Relaxed crystal structures

SrThP2 (P63/mmc), relaxed in r2SCAN:
{"group": "P6_3/mmc", "cell": {"a": 4.25, "c": 14.186}, "sites": [["Sr", "2c", "1/3", "2/3", 0.25], ["Th", "2a", 0, 0, 0], ["P", "4f", "1/3", "2/3", 0.6116]]}

MgGeP2 (P-4m2), no spin, relaxed in r2SCAN:
{"group": "P-4m2", "cell": {"a": 3.851, "c": 5.916}, "sites": [["Mg", "1a", 0, 0, 0], ["Ge", "1c", 0.5, 0.5, 0.5], ["P", "2g", 0, 0.5, 0.2687]]}
